Relaxed structures from a DFT study of the Ru adatom on Ru/Si-terminated Pnma Ru2Si(010)

They can include metastable forms and reference structures, such as a clean host or a free molecule. Learned potentials proposed many of the starting structures, and made any amorphous part.

A slab (Ru81Si40), relaxed in r2SCAN with the first 48 atoms held:
121
Lattice="10.5297 -7.3918 0 10.5297 7.3918 0 0 0 23" pbc="T T F"
Si 6.32 -4.418 6.5
Si 11.585 -4.418 6.5
Ru 8.776 -4.179 6.5
Ru 14.041 -4.179 6.5
Ru 5.338 -2.126 6.5
Ru 10.603 -2.126 6.5
Ru 15.868 -2.126 6.5
Ru 2.706 -1.57 6.5
Ru 7.971 -1.57 6.5
Ru 13.236 -1.57 6.5
Ru 18.501 -1.57 6.5
Ru 0.879 0.483 6.5
Ru 6.144 0.483 6.5
Ru 11.409 0.483 6.5
Ru 16.673 0.483 6.5
Si 3.688 0.722 6.5
Si 8.952 0.722 6.5
Si 14.217 0.722 6.5
Si 19.482 0.722 6.5
Si 6.32 2.974 6.5
Si 11.585 2.974 6.5
Ru 8.776 3.213 6.5
Ru 14.041 3.213 6.5
Ru 10.603 5.266 6.5
Ru 10.456 -5.266 8.503
Ru 7.019 -3.213 8.503
Ru 12.283 -3.213 8.503
Si 9.475 -2.974 8.503
Si 14.74 -2.974 8.503
Si 1.577 -0.722 8.503
Si 6.842 -0.722 8.503
Si 12.107 -0.722 8.503
Si 17.372 -0.722 8.503
Ru 4.386 -0.483 8.503
Ru 9.651 -0.483 8.503
Ru 14.916 -0.483 8.503
Ru 20.181 -0.483 8.503
Ru 2.559 1.57 8.503
Ru 7.824 1.57 8.503
Ru 13.088 1.57 8.503
Ru 18.353 1.57 8.503
Ru 5.191 2.126 8.503
Ru 10.456 2.126 8.503
Ru 15.721 2.126 8.503
Ru 7.019 4.179 8.503
Ru 12.283 4.179 8.503
Si 9.475 4.418 8.503
Si 14.74 4.418 8.503
Si 6.282 -4.404 10.517
Si 11.596 -4.412 10.483
Ru 8.748 -4.205 10.499
Ru 14.046 -4.211 10.495
Ru 5.341 -2.137 10.531
Ru 10.596 -2.132 10.492
Ru 15.868 -2.117 10.508
Ru 7.966 -1.58 10.504
Ru 13.229 -1.566 10.506
Ru 18.498 -1.557 10.5
Ru 0.894 0.482 10.493
Ru 6.12 0.519 10.519
Ru 11.377 0.489 10.479
Ru 16.657 0.535 10.514
Si 8.94 0.707 10.482
Si 14.217 0.707 10.494
Si 19.502 0.719 10.502
Si 6.299 2.982 10.522
Si 11.582 2.994 10.508
Ru 8.755 3.226 10.472
Ru 14.027 3.174 10.481
Ru 10.596 5.268 10.512
Ru 2.714 -1.572 10.561
Si 3.706 0.669 10.559
Ru 10.485 -5.285 12.44
Ru 7.847 1.593 12.423
Ru 13.061 1.601 12.448
Ru 10.426 2.11 12.429
Si 14.585 4.383 12.441
Ru 7.075 -3.206 12.515
Ru 12.255 -3.173 12.498
Si 9.487 -3.032 12.502
Si 14.698 -2.987 12.457
Si 17.349 -0.687 12.483
Si 6.883 -0.647 12.506
Si 12.05 -0.644 12.497
Ru 9.626 -0.507 12.518
Ru 14.9 -0.466 12.51
Ru 20.191 -0.509 12.511
Ru 2.584 1.591 12.493
Ru 18.373 1.57 12.517
Ru 6.979 4.192 12.524
Si 9.41 4.361 12.532
Si 1.568 -0.649 12.555
Ru 5.159 2.109 12.641
Ru 15.725 2.157 12.603
Ru 12.21 4.205 12.56
Ru 4.442 -0.551 12.682
Ru 15.784 -2.092 14.421
Ru 10.575 -2.044 14.393
Ru 7.858 -1.658 14.439
Ru 18.47 -1.634 14.409
Ru 13.156 -1.517 14.392
Ru 10.551 5.333 14.424
Si 6.744 -4.656 14.52
Ru 9.089 -4.331 14.531
Si 11.587 -4.306 14.537
Ru 13.99 -4.053 14.494
Ru 5.129 -2.975 14.452
Ru 2.674 -1.494 14.486
Ru 16.713 0.415 14.505
Ru 0.873 0.614 14.495
Si 14.164 0.624 14.539
Si 19.456 0.574 14.535
Ru 11.392 0.66 14.5
Ru 8.808 3.022 14.508
Si 8.947 0.519 14.574
Ru 6.529 0.869 14.559
Ru 13.684 2.942 14.554
Si 11.315 3.102 14.573
Si 6.309 3.221 14.644
Ru 3.762 0.929 14.665
Si 5.207 -0.882 15.286

A slab (Ru81Si40), relaxed in r2SCAN with the first 48 atoms held:
121
Lattice="10.5297 -7.3918 0 10.5297 7.3918 0 0 0 23" pbc="T T F"
Si 6.32 -4.418 6.5
Si 11.585 -4.418 6.5
Ru 8.776 -4.179 6.5
Ru 14.041 -4.179 6.5
Ru 5.338 -2.126 6.5
Ru 10.603 -2.126 6.5
Ru 15.868 -2.126 6.5
Ru 2.706 -1.57 6.5
Ru 7.971 -1.57 6.5
Ru 13.236 -1.57 6.5
Ru 18.501 -1.57 6.5
Ru 0.879 0.483 6.5
Ru 6.144 0.483 6.5
Ru 11.409 0.483 6.5
Ru 16.673 0.483 6.5
Si 3.688 0.722 6.5
Si 8.952 0.722 6.5
Si 14.217 0.722 6.5
Si 19.482 0.722 6.5
Si 6.32 2.974 6.5
Si 11.585 2.974 6.5
Ru 8.776 3.213 6.5
Ru 14.041 3.213 6.5
Ru 10.603 5.266 6.5
Ru 10.456 -5.266 8.503
Ru 7.019 -3.213 8.503
Ru 12.283 -3.213 8.503
Si 9.475 -2.974 8.503
Si 14.74 -2.974 8.503
Si 1.577 -0.722 8.503
Si 6.842 -0.722 8.503
Si 12.107 -0.722 8.503
Si 17.372 -0.722 8.503
Ru 4.386 -0.483 8.503
Ru 9.651 -0.483 8.503
Ru 14.916 -0.483 8.503
Ru 20.181 -0.483 8.503
Ru 2.559 1.57 8.503
Ru 7.824 1.57 8.503
Ru 13.088 1.57 8.503
Ru 18.353 1.57 8.503
Ru 5.191 2.126 8.503
Ru 10.456 2.126 8.503
Ru 15.721 2.126 8.503
Ru 7.019 4.179 8.503
Ru 12.283 4.179 8.503
Si 9.475 4.418 8.503
Si 14.74 4.418 8.503
Ru 10.58 -2.12 10.448
Si 6.316 -4.416 10.488
Si 11.533 -4.428 10.491
Ru 8.785 -4.193 10.528
Ru 13.992 -4.199 10.513
Ru 15.856 -2.164 10.535
Ru 5.311 -2.109 10.508
Ru 7.956 -1.571 10.532
Ru 13.233 -1.561 10.505
Ru 18.506 -1.581 10.503
Ru 2.697 -1.546 10.502
Ru 0.863 0.549 10.542
Ru 6.138 0.499 10.479
Ru 11.401 0.484 10.485
Ru 16.673 0.476 10.491
Si 3.699 0.745 10.507
Si 8.953 0.676 10.531
Si 14.228 0.711 10.507
Si 19.479 0.698 10.504
Si 6.346 2.978 10.489
Si 11.572 2.977 10.504
Ru 8.793 3.171 10.493
Ru 14.02 3.209 10.488
Ru 10.605 5.264 10.514
Ru 12.08 -3.111 12.431
Ru 15.707 2.09 12.436
Ru 6.923 -3.186 12.498
Si 1.582 -0.666 12.48
Si 6.739 -0.661 12.519
Si 17.386 -0.669 12.521
Ru 9.755 -0.581 12.543
Si 12.172 -0.629 12.532
Ru 14.954 -0.542 12.528
Ru 20.19 -0.51 12.534
Ru 4.318 -0.421 12.537
Ru 7.851 1.538 12.501
Ru 13.112 1.583 12.469
Ru 18.356 1.585 12.464
Ru 10.48 2.063 12.474
Ru 5.244 2.158 12.468
Ru 7.11 4.182 12.503
Ru 12.29 4.181 12.52
Si 9.511 4.337 12.503
Si 14.717 4.36 12.523
Si 9.338 -3.053 12.599
Si 14.558 -3.054 12.583
Ru 2.537 1.652 12.616
Ru 10.467 -5.239 12.678
Ru 16.012 -2.095 14.355
Ru 5.266 -2.032 14.402
Ru 13.242 -1.761 14.391
Ru 2.71 -1.613 14.398
Ru 7.922 -1.558 14.376
Ru 18.53 -1.61 14.43
Ru 10.634 5.245 14.393
Ru 10.565 -2.276 14.478
Ru 11.508 0.523 14.521
Si 14.188 0.544 14.507
Ru 6.093 0.613 14.507
Si 8.981 0.601 14.485
Ru 16.736 0.647 14.499
Si 19.407 0.634 14.523
Si 6.585 3.045 14.549
Si 11.585 3.002 14.504
Ru 14.078 3.02 14.515
Ru 8.961 3.078 14.531
Si 16.555 3.114 14.532
Ru 8.411 -4.294 14.57
Ru 12.238 -4.272 14.584
Ru 0.912 0.422 14.56
Si 3.581 0.671 14.622
Ru 14.705 -4.318 14.672
Si 10.335 -5.008 15.552
